Relaxed surfaces of Mg3Ga3N5 (P-1)

Miller indices refer to the conventional cell with roughly a = 5.7 Å, b = 6.3 Å, c = 8.0 Å, alpha = 106.0°, beta = 108.5°, gamma = 95.0°. A slab's termination, or an adsorbate's site, needn't be the most stable one. Unless it was free, the lattice is the bulk crystal's, which may come from another functional.

A (100) slab (18 Ga, 18 Mg and 30 N atoms), relaxed in r2SCAN:
66
Lattice="6.4268 0 0 -1.9974 7.6317 0 0 0 29.2944" pbc="T T F"
Mg 4.977 0.838 6.595
N 3.179 1.896 7.082
N 2.061 6.687 7.125
Mg 0.406 5.336 7.532
Ga 1.517 2.564 7.597
N -0.184 1.89 7.749
Ga 2.978 0.298 8.032
N 4.914 5.13 8.167
Mg 4.5 3.085 8.273
Ga 3.091 5.708 8.427
N 1.733 4.21 8.63
N 0.292 7.362 9.631
Mg 5.941 1.096 9.789
Ga -1.108 6.051 9.834
N 4.248 2.237 10.142
Ga 0.903 3.74 10.24
N 3.521 6.679 10.277
Ga 2.749 1.313 10.687
N 0.998 2.082 11.051
Mg 1.448 6.39 11.129
N -0.21 4.942 11.191
Mg 4.662 3.605 11.472
Mg 3.844 6.72 12.362
N 2.908 0.486 12.552
Ga 1.254 1.471 12.882
N 2.231 5.557 12.901
Mg 0.288 4.343 13.174
N 4.686 3.527 13.502
N 6.238 0.522 13.787
Mg 4.355 1.508 13.765
Ga 1.16 6.787 13.944
Ga 2.929 4.164 13.962
N 1.492 2.877 14.235
N 0.097 5.545 15.06
Ga 5.087 4.257 15.332
Ga 0.429 1.635 15.35
N 3.776 0.268 15.507
Mg 3.661 6.914 15.53
N 3.33 4.894 15.793
Mg 1.3 4.079 16.12
N -0.642 2.864 16.393
Ga 0.335 6.951 16.412
N 0.679 0.304 16.742
Mg 4.172 1.701 16.933
Mg 3.354 4.816 17.822
N 1.799 3.48 18.103
Mg 0.141 2.032 18.166
N 0.591 6.339 18.244
Ga -1.16 7.109 18.607
N 4.495 1.743 19.018
Ga 0.686 4.682 19.054
N 3.768 6.185 19.152
Ga 2.697 2.37 19.46
Mg 2.075 7.326 19.505
N 1.297 1.06 19.664
N -0.145 4.211 20.664
Ga 4.924 2.714 20.867
Mg 3.516 5.336 21.022
N 3.101 3.291 21.128
Ga 0.608 0.492 21.262
N 1.773 6.531 21.546
Ga 0.072 5.857 21.697
Mg 1.182 3.086 21.762
N 5.955 1.735 22.169
N -1.59 6.525 22.212
Mg 3.039 7.583 22.699

A (101) slab (18 Ga, 18 Mg and 30 N atoms), relaxed in r2SCAN:
66
Lattice="6.4268 0 0 -1.7164 11.2453 0 0 0 25.1393" pbc="T T F"
N 3.311 1.969 6.901
Ga 3.28 0.26 7.541
Ga 1.749 2.478 7.719
Ga -0.631 8.623 7.901
N 0.845 9.821 7.91
N 0.189 1.569 8.189
N 0.113 6.951 8.239
Mg 1.96 7.984 8.244
Mg 4.791 2.52 8.254
N 4.015 8.877 8.378
Mg 4.592 6.414 8.708
Mg 4.333 10.951 8.805
Mg 0.46 5.153 9.156
N 4.893 4.375 9.258
N 4.168 0.462 9.416
N 1.742 3.533 9.359
Ga 1.03 10.483 9.789
N 2.854 6.569 9.884
Ga 0.756 1.891 10.036
Ga 3.119 4.604 10.072
Mg 3.57 8.554 10.337
N -0.633 11.194 10.578
N 1.387 8.994 10.983
Ga 1.431 7.033 11.14
Ga 5.368 4.087 11.168
Mg 4.551 1.104 11.327
N 0.306 5.457 11.52
N -0.244 2.412 11.591
Ga -0.368 9.61 11.754
N 3.605 4.335 12.008
N 4.521 8.524 12.083
Mg 4.029 6.428 12.327
Mg 1.425 3.648 12.373
Mg 0.445 0.77 12.766
Mg 2.551 9.235 12.812
N 4.692 0.083 13.132
N 2.06 7.139 13.056
Ga 0.521 6.053 13.385
N 2.114 2.006 13.548
N -0.152 10.206 13.619
Mg 3.746 3.313 13.812
Ga 2.929 0.331 13.972
Ga -1.277 8.63 13.999
N 5.193 6.669 14.156
N 0.787 4.469 14.561
Mg 3.01 7.109 14.802
Ga 1.114 2.527 15.103
Ga 3.461 11.059 15.067
N 3.726 9.094 15.256
Ga 5.55 5.18 15.351
N 4.129 3.956 15.723
N 0.128 0.884 15.78
N 3.404 0.043 15.882
Mg -0.306 10.51 15.983
Mg 2.248 4.712 16.335
Mg 1.988 9.249 16.431
N 2.565 6.786 16.762
Mg 3.506 1.898 16.885
Mg 4.62 7.679 16.896
N 0.04 8.712 16.9
N 1.681 2.849 16.951
N -0.691 5.842 17.229
Ga 0.785 7.04 17.238
Ga 0.121 1.94 17.42
Ga 5.017 4.157 17.599
N 4.986 2.449 18.238
